Relaxed structures: Fm-3m Ir(111) on R-3m SrZrN2(10-14)

11 cells of Ir(111) on 3 of SrZrN2(10-14), with [2-31] along [20-2-1]; the film is strained by +4.8% and −2.4% in the plane and −0.5% along its normal. The learned potential PET-MAD placed the film on the substrate, for up to three pairs of terminations. DFT then relaxed up to 6 Å on each side of the interface, with the rest of the substrate held and the rest of the film rigid, and the same atoms of each slab alone.

The interface (Ir66N60Sr30Zr30), relaxed in r2SCAN+rVV10:
186
Lattice="0 7.0762 0 -10.1092 0 0 0 0 50.4" pbc="T T F"
Sr -8.425 6.736 7.319
Sr -5.055 6.736 7.319
Sr -1.685 6.736 7.319
N -6.747 1.75 7.541
N -3.377 1.75 7.541
N -0.007 1.75 7.541
Zr -8.423 3.191 7.75
Zr -5.053 3.191 7.75
Zr -1.683 3.191 7.75
N -6.745 4.767 7.759
N -3.376 4.767 7.759
N -0.006 4.767 7.759
N -8.426 3.311 9.829
N -5.057 3.311 9.829
N -1.687 3.311 9.829
Sr -10.108 1.275 9.99
Sr -6.738 1.275 9.99
Sr -3.368 1.275 9.99
Zr -6.74 4.92 9.951
Zr -3.371 4.92 9.951
Zr -0.001 4.92 9.951
N -8.426 6.377 10.114
N -5.056 6.377 10.114
N -1.687 6.377 10.114
N -6.74 4.934 12.245
N -3.37 4.934 12.245
N 0 4.934 12.245
Sr -8.424 2.919 12.406
Sr -5.055 2.919 12.406
Sr -1.685 2.919 12.406
Zr -8.424 6.458 12.406
Zr -5.055 6.458 12.406
Zr -1.685 6.458 12.406
N -6.74 0.905 12.568
N -3.37 0.905 12.568
N 0 0.905 12.568
N -8.424 6.538 14.682
N -5.055 6.538 14.682
N -1.685 6.538 14.682
Zr -6.74 0.986 14.844
Zr -3.37 0.986 14.844
Zr 0 0.986 14.844
Sr -6.74 4.524 14.844
Sr -3.37 4.524 14.844
Sr 0 4.524 14.844
N -8.424 2.51 15.005
N -5.055 2.51 15.005
N -1.685 2.51 15.005
N -6.74 1.067 17.12
N -3.37 1.067 17.12
N 0 1.067 17.12
Zr -8.424 2.591 17.281
Zr -5.055 2.591 17.281
Zr -1.685 2.591 17.281
Sr -8.424 6.129 17.281
Sr -5.055 6.129 17.281
Sr -1.685 6.129 17.281
N -6.74 4.115 17.442
N -3.37 4.115 17.442
N 0 4.115 17.442
N -8.424 2.671 19.557
N -5.055 2.671 19.557
N -1.685 2.671 19.557
Sr -6.74 0.657 19.719
Sr -3.37 0.657 19.719
Sr 0 0.657 19.719
Zr -6.74 4.195 19.719
Zr -3.37 4.195 19.719
Zr 0 4.195 19.719
N -8.424 5.719 19.88
N -5.055 5.719 19.88
N -1.685 5.719 19.88
N -6.74 4.276 21.995
N -3.37 4.276 21.995
N 0 4.276 21.995
Sr -8.424 2.262 22.156
Sr -5.055 2.262 22.156
Sr -1.685 2.262 22.156
Zr -8.424 5.8 22.156
Zr -5.055 5.8 22.156
Zr -1.685 5.8 22.156
N -6.74 0.248 22.317
N -3.37 0.248 22.317
N 0 0.248 22.317
N -8.424 5.881 24.432
N -5.055 5.881 24.432
N -1.685 5.881 24.432
Zr -6.74 0.329 24.594
Zr -3.37 0.329 24.594
Zr 0 0.329 24.594
Sr -6.74 3.867 24.594
Sr -3.37 3.867 24.594
Sr 0 3.867 24.594
N -8.424 1.853 24.755
N -5.055 1.853 24.755
N -1.685 1.853 24.755
N -3.378 0.414 26.846
N 0 0.421 26.842
N -6.721 0.413 26.851
Zr -8.411 1.925 27.008
Zr -5.041 1.893 26.994
Zr -1.668 1.924 27.009
Sr -8.427 5.481 27.056
Sr -5.056 5.459 27.091
Sr -1.681 5.484 27.063
N -6.714 3.458 27.172
N -3.389 3.472 27.213
N -0.008 3.485 27.169
N -8.387 2.033 29.155
N -1.682 2.033 29.182
N -4.992 1.948 29.352
Zr -3.38 3.438 29.429
Zr -6.772 3.475 29.395
Zr -0.017 3.535 29.409
Sr -6.752 0.025 29.475
Sr -3.311 0.002 29.48
Sr -10.088 0.106 29.471
N -5.112 4.933 29.617
N -8.408 5.028 29.559
N -1.559 5.106 29.614
Ir -4.884 1.836 31.592
Ir -8.44 5.037 31.659
Ir -1.203 5.519 31.75
Ir -5.631 4.461 31.781
Ir -1.947 1.164 32.046
Ir -7.565 2.423 31.98
Ir -0.07 3.047 32.135
Ir -3.029 3.713 32.15
Ir -9.348 0.514 32.164
Ir -3.863 6.333 32.18
Ir -6.623 6.992 32.207
Ir -5.941 2.836 34.051
Ir -3.227 2.164 34.231
Ir -8.696 3.483 34.245
Ir -1.363 4.096 34.211
Ir -6.867 5.343 34.167
Ir -9.658 6.003 34.169
Ir -2.259 6.68 34.163
Ir -5.07 0.273 34.271
Ir -7.791 0.881 34.295
Ir -0.441 1.523 34.271
Ir -4.131 4.754 34.28
Ir -3.514 0.64 36.42
Ir -6.274 1.297 36.42
Ir -9.024 1.929 36.413
Ir -1.676 2.566 36.402
Ir -4.455 3.214 36.398
Ir -7.18 3.854 36.406
Ir -9.948 4.505 36.41
Ir -2.58 5.145 36.406
Ir -5.357 5.789 36.403
Ir -8.096 6.41 36.392
Ir -0.76 7.067 36.414
Ir -9.323 0.397 38.607
Ir -1.971 1.041 38.607
Ir -4.728 1.684 38.607
Ir -7.485 2.327 38.607
Ir -0.133 2.971 38.607
Ir -2.89 3.614 38.607
Ir -5.647 4.257 38.607
Ir -8.404 4.9 38.607
Ir -1.052 5.544 38.607
Ir -3.809 6.187 38.607
Ir -6.566 6.83 38.607
Ir -5.027 0.154 40.793
Ir -7.784 0.797 40.793
Ir -0.432 1.44 40.793
Ir -3.189 2.084 40.793
Ir -5.946 2.727 40.793
Ir -8.703 3.37 40.793
Ir -1.351 4.013 40.793
Ir -4.108 4.657 40.793
Ir -6.865 5.3 40.793
Ir -9.622 5.943 40.793
Ir -2.27 6.587 40.793
Ir -3.49 0.55 42.935
Ir -6.247 1.194 42.935
Ir -9.004 1.837 42.935
Ir -1.652 2.48 42.935
Ir -4.409 3.124 42.935
Ir -7.166 3.767 42.935
Ir -9.923 4.41 42.935
Ir -2.571 5.053 42.935
Ir -5.328 5.697 42.935
Ir -8.085 6.34 42.935
Ir -0.733 6.983 42.935

The strained slab of Fm-3m Ir(111) alone (Ir66), relaxed in r2SCAN+rVV10:
66
Lattice="0 7.0762 0 -10.1092 0 0 0 0 24" pbc="T T F"
Ir -9.239 0.393 6.584
Ir -1.887 1.036 6.584
Ir -4.644 1.679 6.584
Ir -7.402 2.323 6.584
Ir -0.049 2.966 6.584
Ir -2.807 3.609 6.584
Ir -5.563 4.253 6.584
Ir -8.321 4.896 6.584
Ir -0.968 5.539 6.584
Ir -3.725 6.182 6.584
Ir -6.483 6.826 6.584
Ir -4.937 0.146 8.719
Ir -7.694 0.79 8.719
Ir -0.342 1.433 8.719
Ir -3.099 2.076 8.719
Ir -5.856 2.719 8.719
Ir -8.613 3.363 8.719
Ir -1.261 4.006 8.719
Ir -4.018 4.649 8.719
Ir -6.775 5.293 8.719
Ir -9.532 5.936 8.719
Ir -2.179 6.579 8.719
Ir -3.405 0.538 10.911
Ir -6.162 1.181 10.911
Ir -8.92 1.825 10.911
Ir -1.567 2.468 10.911
Ir -4.324 3.111 10.911
Ir -7.082 3.754 10.911
Ir -9.839 4.398 10.911
Ir -2.486 5.041 10.911
Ir -5.243 5.684 10.911
Ir -8.001 6.328 10.911
Ir -0.648 6.971 10.911
Ir -9.205 0.302 13.112
Ir -1.853 0.946 13.112
Ir -4.61 1.589 13.112
Ir -7.367 2.232 13.112
Ir -0.015 2.876 13.112
Ir -2.772 3.519 13.112
Ir -5.529 4.162 13.112
Ir -8.286 4.805 13.112
Ir -0.934 5.449 13.112
Ir -3.691 6.092 13.112
Ir -6.448 6.735 13.112
Ir -4.91 0.059 15.298
Ir -7.667 0.702 15.298
Ir -0.314 1.345 15.298
Ir -3.071 1.989 15.298
Ir -5.829 2.632 15.298
Ir -8.586 3.275 15.298
Ir -1.233 3.918 15.298
Ir -3.991 4.562 15.298
Ir -6.748 5.205 15.298
Ir -9.505 5.848 15.298
Ir -2.152 6.492 15.298
Ir -3.372 0.456 17.44
Ir -6.129 1.099 17.44
Ir -8.886 1.742 17.44
Ir -1.534 2.385 17.44
Ir -4.291 3.029 17.44
Ir -7.048 3.672 17.44
Ir -9.805 4.315 17.44
Ir -2.453 4.958 17.44
Ir -5.21 5.602 17.44
Ir -7.967 6.245 17.44
Ir -0.615 6.888 17.44
